Relaxed structures from a DFT study of interstitial La at the 30° Shockley partial in Si (Fd-3m)

They can include metastable forms and reference structures, such as a clean host or a free molecule. Learned potentials proposed many of the starting structures, and made any amorphous part.

The defect in the dipole's cell (LaSi576, charge +1), relaxed in r2SCAN:
577
Lattice="20.5541 -18.8822 0.9265 19.5229 18.8822 -0.7957 0 0 15.3992" pbc="T T T"
Si 11.991 9.03 -0.317
Si 27.569 9.818 -0.27
Si 16.498 5.889 -0.151
Si 25.383 6.663 -0.182
Si 25.364 9.013 -0.188
Si 14.23 9.812 -0.203
Si 14.257 12.182 -0.182
Si 16.548 3.533 -0.084
Si 23.223 3.526 -0.073
Si 23.171 5.879 -0.127
Si 18.724 6.667 -0.124
Si 18.706 9.023 -0.139
Si 20.93 9.805 -0.136
Si 20.94 12.161 -0.106
Si 23.159 12.946 -0.133
Si 16.501 12.951 -0.114
Si 23.195 15.302 -0.066
Si 21.014 2.738 -0.045
Si 16.561 15.31 -0.041
Si 18.803 16.106 -0.015
Si 12.377 -0.411 0.142
Si 18.908 -0.398 0.084
Si 14.547 0.389 0.07
Si 21.112 0.385 0.064
Si 12.421 -2.779 0.267
Si 25.741 -2.765 0.259
Si 28.078 -6.673 0.407
Si 10.288 -6.037 0.434
Si 10.283 -3.728 0.436
Si 30.311 -3.454 0.448
Si 30.316 -5.85 0.504
Si 8.05 -6.731 0.553
Si 5.878 -2.775 0.67
Si 32.594 -2.74 0.831
Si 5.954 -0.394 0.849
Si 3.791 0.408 0.94
Si 39.553 -0.407 1.07
Si 37.362 0.407 1.128
Si 4.068 2.762 1.164
Si 6.335 3.528 1.245
Si 6.378 5.892 1.321
Si 32.945 -0.427 1.429
Si 33.148 3.62 1.437
Si 33.15 5.959 1.482
Si 8.627 6.645 1.521
Si 28.7 6.707 1.603
Si 28.692 9.05 1.624
Si 10.874 9.838 1.581
Si 9.185 -0.626 1.716
Si 10.949 2.694 1.682
Si 30.943 2.889 1.678
Si 13.135 5.88 1.681
Si 26.506 5.88 1.726
Si 15.356 9.031 1.735
Si 24.254 9.795 1.745
Si 24.345 2.737 1.85
Si 13.172 3.517 1.763
Si 26.554 3.523 1.774
Si 19.84 5.88 1.81
Si 15.365 6.669 1.758
Si 22.058 6.662 1.797
Si 22.037 9.015 1.785
Si 17.589 9.808 1.783
Si 24.255 12.145 1.773
Si 17.609 12.167 1.813
Si 19.838 12.951 1.828
Si 28.857 -0.407 1.946
Si 17.675 2.744 1.864
Si 19.893 3.526 1.868
Si 19.89 15.308 1.901
Si 22.115 16.105 1.883
Si 15.591 -0.399 2.043
Si 22.229 -0.408 1.999
Si 11.244 0.367 2.038
Si 17.795 0.392 2.006
Si 24.419 0.385 1.976
Si 17.973 -16.106 2.097
Si 20.199 -15.315 2.08
Si 20.169 -3.538 2.118
Si 15.722 -2.753 2.13
Si 22.384 -2.759 2.125
Si 20.246 -12.958 2.152
Si 22.475 -12.178 2.17
Si 15.837 -12.146 2.205
Si 15.827 -9.8 2.231
Si 22.488 -9.819 2.199
Si 18.042 -9.022 2.194
Si 24.72 -9.044 2.248
Si 18.013 -6.671 2.182
Si 24.705 -6.683 2.226
Si 13.57 -5.904 2.243
Si 20.229 -5.891 2.174
Si 13.525 -3.551 2.193
Si 26.89 -3.538 2.226
Si 11.39 -9.065 2.347
Si 26.937 -5.899 2.306
Si 9.169 -2.886 2.327
Si 29.122 -2.73 2.315
Si 29.2 -9.856 2.406
Si 11.375 -6.726 2.37
Si 31.447 -6.661 2.466
Si 6.942 -5.959 2.495
Si 6.961 -3.62 2.544
Si 30.939 0.596 2.457
Si 33.698 -5.91 2.663
Si 7.258 0.363 2.698
Si 33.749 -3.544 2.752
Si 36.019 -2.776 2.822
Si 2.724 -0.409 2.858
Si 0.536 0.4 2.911
Si 36.328 -0.427 3.061
Si 34.185 0.407 3.24
Si 7.48 2.704 3.153
Si 34.216 2.787 3.327
Si 32.037 6.719 3.424
Si 9.749 3.431 3.539
Si 9.754 5.823 3.48
Si 29.798 6.023 3.533
Si 11.992 9.029 3.535
Si 29.783 3.71 3.554
Si 11.988 6.648 3.58
Si 14.231 9.812 3.65
Si 27.581 9.809 3.575
Si 14.315 2.737 3.73
Si 27.647 2.763 3.709
Si 16.492 5.885 3.7
Si 23.179 5.881 3.719
Si 18.719 6.665 3.727
Si 25.392 6.666 3.66
Si 18.705 9.023 3.711
Si 25.369 9.017 3.657
Si 20.93 9.806 3.713
Si 14.256 12.181 3.677
Si 20.945 12.163 3.742
Si 23.168 12.948 3.714
Si 16.498 12.95 3.742
Si 27.704 0.402 3.834
Si 21.021 2.741 3.8
Si 16.54 3.527 3.768
Si 23.231 3.528 3.771
Si 16.555 15.309 3.822
Si 23.216 15.306 3.779
Si 18.795 16.104 3.841
Si 18.933 -0.397 3.929
Si 25.524 -0.408 3.912
Si 21.13 0.388 3.913
Si 21.283 -16.114 3.997
Si 16.903 -15.302 4.049
Si 23.524 -15.322 4.023
Si 19.049 -2.749 4.031
Si 12.222 -0.428 4.048
Si 14.434 0.387 3.95
Si 23.58 -12.963 4.098
Si 16.928 -12.947 4.114
Si 19.147 -12.166 4.087
Si 19.149 -9.811 4.116
Si 21.373 -9.032 4.121
Si 21.348 -6.676 4.107
Si 16.901 -5.89 4.108
Si 23.574 -5.901 4.136
Si 16.843 -3.539 4.055
Si 23.517 -3.545 4.07
Si 12.413 -2.774 4.124
Si 25.738 -2.754 4.113
Si 25.822 -12.19 4.164
Si 12.512 -9.831 4.243
Si 25.844 -9.823 4.186
Si 14.716 -9.025 4.165
Si 14.691 -6.677 4.157
Si 28.084 -9.045 4.304
Si 28.089 -6.665 4.258
Si 10.244 -5.915 4.291
Si 10.224 -3.554 4.3
Si 30.343 -3.462 4.302
Si 8.046 -6.727 4.401
Si 30.328 -5.85 4.356
Si 5.919 -2.794 4.512
Si 6.135 -0.432 4.636
Si 32.627 -2.739 4.671
Si 3.929 0.39 4.745
Si 30.934 0.617 4.863
Si 39.521 -0.411 4.961
Si 37.339 0.399 5.034
Si 4.088 2.754 5.003
Si 32.997 -0.415 5.084
Si 6.35 3.518 5.078
Si 6.388 5.886 5.162
Si 33.146 3.63 5.268
Si 33.149 5.965 5.329
Si 30.944 2.895 5.387
Si 8.633 6.644 5.366
Si 10.875 9.838 5.432
Si 10.922 2.68 5.547
Si 13.126 5.87 5.536
Si 28.693 6.728 5.49
Si 28.688 9.063 5.494
Si 13.157 3.502 5.618
Si 26.534 3.547 5.633
Si 26.499 5.899 5.585
Si 15.36 6.662 5.61
Si 22.059 6.664 5.643
Si 15.355 9.025 5.587
Si 22.037 9.015 5.633
Si 17.589 9.804 5.633
Si 24.253 9.793 5.593
Si 24.25 12.142 5.626
Si 28.953 -0.376 5.713
Si 17.68 2.747 5.71
Si 24.338 2.743 5.705
Si 19.897 3.528 5.714
Si 19.842 5.882 5.657
Si 17.612 12.163 5.662
Si 19.842 12.949 5.677
Si 19.898 15.306 5.746
Si 22.126 16.104 5.725
Si 17.811 0.394 5.831
Si 24.439 0.39 5.83
Si 20.196 -15.314 5.937
Si 15.619 -0.4 5.851
Si 22.24 -0.404 5.853
Si 17.971 -16.112 5.959
Si 20.244 -12.957 6.005
Si 22.473 -12.173 6.023
Si 22.489 -9.814 6.05
Si 18.043 -9.021 6.045
Si 18.013 -6.669 6.035
Si 20.23 -5.89 6.025
Si 13.53 -3.554 6.042
Si 20.169 -3.536 5.968
Si 15.726 -2.753 5.972
Si 22.385 -2.756 5.975
Si 11.088 0.348 5.989
Si 15.836 -12.145 6.052
Si 15.827 -9.798 6.081
Si 24.722 -9.036 6.099
Si 24.712 -6.673 6.076
Si 13.575 -5.906 6.086
Si 26.909 -3.519 6.071
Si 29.146 -2.704 6.147
Si 11.389 -9.066 6.171
Si 11.379 -6.729 6.17
Si 26.946 -5.886 6.153
Si 29.202 -9.856 6.255
Si 31.446 -6.662 6.322
Si 9.143 -2.875 6.306
Si 6.936 -5.962 6.35
Si 6.943 -3.624 6.423
Si 33.693 -5.906 6.522
Si 33.74 -3.54 6.606
Si 36.002 -2.769 6.679
Si 2.79 -0.409 6.66
Si 0.601 0.398 6.728
Si 7.091 0.392 6.652
Si 36.192 -0.408 6.934
Si 9.141 -0.623 6.963
Si 7.449 2.722 7.023
Si 34 0.423 7.052
Si 34.18 2.786 7.17
Si 9.746 5.829 7.334
Si 32.033 6.728 7.27
Si 9.733 3.441 7.395
Si 29.832 3.586 7.354
Si 29.827 5.936 7.374
Si 11.984 6.649 7.432
Si 11.992 9.029 7.385
Si 27.566 9.825 7.427
Si 27.655 2.768 7.548
Si 25.381 6.672 7.515
Si 25.362 9.02 7.51
Si 14.231 9.81 7.501
Si 14.258 12.178 7.524
Si 27.809 0.42 7.63
Si 14.329 2.737 7.577
Si 16.549 3.534 7.616
Si 23.221 3.531 7.623
Si 16.498 5.89 7.55
Si 23.171 5.883 7.57
Si 18.725 6.667 7.577
Si 18.707 9.023 7.562
Si 20.931 9.804 7.565
Si 20.941 12.161 7.595
Si 23.161 12.944 7.567
Si 16.501 12.952 7.587
Si 23.196 15.301 7.635
Si 25.605 -0.399 7.737
Si 21.014 2.74 7.652
Si 16.561 15.311 7.664
Si 18.805 16.106 7.685
Si 21.3 -16.115 7.841
Si 12.375 -0.411 7.843
Si 18.906 -0.397 7.781
Si 14.545 0.39 7.772
Si 21.11 0.387 7.758
Si 16.878 -15.31 7.899
Si 23.538 -15.324 7.863
Si 23.587 -12.964 7.941
Si 19.141 -12.169 7.938
Si 16.837 -3.535 7.906
Si 23.524 -3.538 7.917
Si 19.044 -2.749 7.881
Si 16.919 -12.953 7.963
Si 25.828 -12.195 8.008
Si 19.149 -9.812 7.966
Si 25.846 -9.826 8.033
Si 14.71 -9.026 8.015
Si 21.373 -9.031 7.971
Si 14.682 -6.678 8.009
Si 21.353 -6.674 7.955
Si 16.893 -5.888 7.959
Si 23.579 -5.895 7.984
Si 12.42 -2.777 7.967
Si 25.749 -2.748 7.956
Si 12.497 -9.81 8.093
Si 28.086 -6.663 8.108
Si 10.288 -6.036 8.134
Si 10.283 -3.727 8.136
Si 30.329 -3.451 8.149
Si 28.084 -9.043 8.152
Si 30.323 -5.842 8.207
Si 8.048 -6.726 8.251
Si 5.879 -2.777 8.371
Si 32.602 -2.725 8.522
Si 5.955 -0.396 8.551
Si 3.792 0.407 8.644
Si 39.566 -0.41 8.771
Si 37.379 0.4 8.824
Si 4.068 2.762 8.865
Si 6.335 3.528 8.945
Si 32.87 -0.387 8.956
Si 6.379 5.892 9.021
Si 33.128 3.62 9.127
Si 33.144 5.958 9.172
Si 8.627 6.646 9.22
Si 30.91 2.905 9.292
Si 28.695 6.733 9.298
Si 28.688 9.067 9.326
Si 10.873 9.84 9.282
Si 9.185 -0.627 9.418
Si 10.949 2.693 9.382
Si 13.135 5.88 9.382
Si 26.502 5.902 9.429
Si 15.356 9.031 9.439
Si 24.255 9.795 9.448
Si 24.341 2.744 9.548
Si 13.172 3.517 9.463
Si 26.538 3.55 9.473
Si 19.842 5.88 9.51
Si 15.366 6.669 9.46
Si 22.06 6.663 9.498
Si 22.038 9.015 9.486
Si 17.59 9.807 9.484
Si 24.255 12.144 9.474
Si 17.608 12.166 9.513
Si 19.838 12.951 9.53
Si 28.833 -0.395 9.601
Si 24.448 0.391 9.639
Si 17.678 2.745 9.564
Si 19.896 3.526 9.568
Si 19.889 15.308 9.602
Si 22.115 16.104 9.584
Si 15.594 -0.398 9.743
Si 22.25 -0.403 9.677
Si 11.243 0.367 9.739
Si 17.799 0.393 9.705
Si 17.979 -16.112 9.793
Si 20.202 -15.317 9.778
Si 20.173 -3.535 9.815
Si 15.723 -2.751 9.83
Si 22.389 -2.755 9.821
Si 30.9 0.625 9.776
Si 20.248 -12.959 9.851
Si 22.476 -12.178 9.868
Si 15.832 -12.148 9.901
Si 15.826 -9.801 9.928
Si 22.488 -9.819 9.898
Si 18.042 -9.021 9.893
Si 24.72 -9.042 9.946
Si 18.015 -6.67 9.88
Si 24.706 -6.681 9.925
Si 13.571 -5.901 9.943
Si 20.231 -5.889 9.872
Si 13.525 -3.549 9.893
Si 26.893 -3.532 9.922
Si 11.39 -9.06 10.047
Si 26.937 -5.893 10.005
Si 9.169 -2.887 10.028
Si 29.118 -2.718 10
Si 29.199 -9.853 10.106
Si 11.376 -6.723 10.07
Si 31.446 -6.659 10.168
Si 6.943 -5.96 10.198
Si 6.961 -3.622 10.246
Si 33.694 -5.903 10.365
Si 33.741 -3.536 10.44
Si 7.257 0.363 10.4
Si 36.009 -2.771 10.52
Si 2.721 -0.41 10.562
Si 0.533 0.399 10.615
Si 36.292 -0.416 10.735
Si 34.137 0.416 10.818
Si 7.479 2.704 10.853
Si 34.217 2.786 11.006
Si 32.04 6.72 11.118
Si 9.748 3.432 11.238
Si 29.766 3.728 11.165
Si 9.753 5.824 11.179
Si 29.795 6.036 11.224
Si 11.991 9.03 11.235
Si 11.987 6.649 11.28
Si 27.582 9.809 11.282
Si 14.316 2.737 11.43
Si 27.644 2.768 11.392
Si 16.493 5.884 11.401
Si 23.181 5.881 11.421
Si 18.72 6.665 11.427
Si 25.393 6.669 11.367
Si 18.706 9.022 11.411
Si 25.37 9.02 11.363
Si 14.228 9.815 11.351
Si 20.931 9.805 11.414
Si 14.251 12.186 11.375
Si 20.946 12.163 11.443
Si 23.168 12.947 11.415
Si 16.496 12.951 11.44
Si 27.664 0.404 11.471
Si 21.025 2.741 11.502
Si 16.542 3.527 11.468
Si 23.234 3.528 11.475
Si 16.551 15.309 11.513
Si 23.216 15.305 11.48
Si 18.789 16.106 11.54
Si 18.948 -0.395 11.623
Si 25.501 -0.408 11.601
Si 21.151 0.389 11.603
Si 21.281 -16.116 11.698
Si 16.901 -15.299 11.737
Si 23.523 -15.323 11.723
Si 19.054 -2.748 11.73
Si 12.224 -0.428 11.748
Si 14.436 0.387 11.65
Si 23.578 -12.964 11.797
Si 16.931 -12.944 11.807
Si 19.148 -12.164 11.784
Si 19.15 -9.809 11.814
Si 21.372 -9.032 11.82
Si 21.348 -6.676 11.805
Si 16.903 -5.888 11.806
Si 23.573 -5.902 11.835
Si 16.846 -3.537 11.754
Si 23.519 -3.545 11.768
Si 12.414 -2.774 11.824
Si 25.738 -2.752 11.809
Si 25.82 -12.191 11.863
Si 12.514 -9.83 11.941
Si 25.841 -9.825 11.885
Si 14.718 -9.023 11.863
Si 14.693 -6.675 11.855
Si 28.08 -9.044 12.003
Si 28.081 -6.666 11.959
Si 10.245 -5.915 11.992
Si 10.225 -3.555 12
Si 30.321 -3.457 11.992
Si 8.046 -6.727 12.107
Si 30.317 -5.843 12.052
Si 30.972 0.684 12.132
Si 5.919 -2.795 12.213
Si 6.133 -0.433 12.338
Si 32.607 -2.725 12.355
Si 3.926 0.389 12.447
Si 33.003 -0.388 12.691
Si 39.494 -0.408 12.658
Si 37.302 0.404 12.715
Si 4.086 2.753 12.704
Si 6.348 3.517 12.778
Si 6.386 5.886 12.862
Si 30.988 2.955 12.957
Si 33.186 3.654 12.953
Si 33.17 5.982 13.02
Si 8.631 6.644 13.065
Si 10.871 9.84 13.131
Si 10.922 2.68 13.247
Si 13.126 5.869 13.235
Si 28.698 6.712 13.188
Si 28.693 9.053 13.2
Si 13.157 3.502 13.317
Si 26.545 3.533 13.33
Si 26.502 5.888 13.29
Si 15.359 6.662 13.309
Si 22.06 6.661 13.345
Si 15.354 9.025 13.285
Si 22.037 9.014 13.334
Si 17.588 9.804 13.332
Si 24.253 9.793 13.297
Si 24.251 12.142 13.328
Si 28.765 -0.459 13.358
Si 17.682 2.745 13.41
Si 24.343 2.74 13.411
Si 19.898 3.527 13.415
Si 19.843 5.88 13.358
Si 17.611 12.164 13.359
Si 19.841 12.95 13.375
Si 19.895 15.308 13.444
Si 22.124 16.105 13.424
Si 15.627 -0.4 13.548
Si 17.821 0.393 13.527
Si 24.438 0.389 13.531
Si 20.187 -15.318 13.636
Si 22.242 -0.404 13.557
Si 17.958 -16.11 13.653
Si 20.238 -12.961 13.703
Si 22.466 -12.179 13.721
Si 15.852 -12.129 13.746
Si 22.481 -9.823 13.749
Si 18.049 -9.013 13.744
Si 18.017 -6.664 13.735
Si 20.233 -5.887 13.725
Si 13.532 -3.555 13.742
Si 20.172 -3.534 13.668
Si 15.728 -2.754 13.671
Si 22.389 -2.756 13.675
Si 11.088 0.348 13.688
Si 15.835 -9.787 13.778
Si 24.712 -9.049 13.797
Si 24.696 -6.692 13.776
Si 13.576 -5.907 13.785
Si 26.885 -3.552 13.766
Si 29.103 -2.734 13.838
Si 11.392 -9.069 13.871
Si 11.38 -6.732 13.871
Si 26.924 -5.913 13.857
Si 29.199 -9.856 13.953
Si 31.44 -6.659 14.015
Si 9.143 -2.875 14.005
Si 6.936 -5.962 14.053
Si 6.943 -3.624 14.125
Si 33.684 -5.895 14.218
Si 33.729 -3.522 14.292
Si 35.994 -2.779 14.372
Si 2.778 -0.407 14.358
Si 0.585 0.399 14.423
Si 7.093 0.392 14.351
Si 36.18 -0.421 14.631
Si 9.142 -0.623 14.661
Si 7.45 2.722 14.722
Si 33.998 0.438 14.765
La 30.927 0.592 14.908
Si 34.188 2.802 14.87
Si 9.746 5.829 15.033
Si 32.05 6.719 14.969
Si 9.733 3.441 15.094
Si 29.855 3.557 15.052
Si 29.846 5.921 15.073
Si 11.983 6.649 15.13
Si 27.664 2.717 15.241
Si 27.722 0.345 15.325
Si 14.329 2.737 15.275
Si 21.293 -16.115 15.54
Si 25.534 -0.418 15.479
Si 16.885 -15.292 15.6
Si 23.533 -15.325 15.563
Si 23.583 -12.966 15.64
Si 19.145 -12.163 15.637
Si 16.837 -3.536 15.606
Si 23.517 -3.547 15.62
Si 19.045 -2.75 15.582
Si 16.925 -12.938 15.662
Si 25.825 -12.197 15.708
Si 19.151 -9.808 15.666
Si 25.843 -9.829 15.732
Si 14.713 -9.029 15.715
Si 21.373 -9.031 15.671
Si 14.682 -6.679 15.709
Si 21.35 -6.676 15.657
Si 16.893 -5.889 15.658
Si 23.574 -5.902 15.686
Si 12.498 -9.815 15.794
Si 28.082 -9.049 15.852
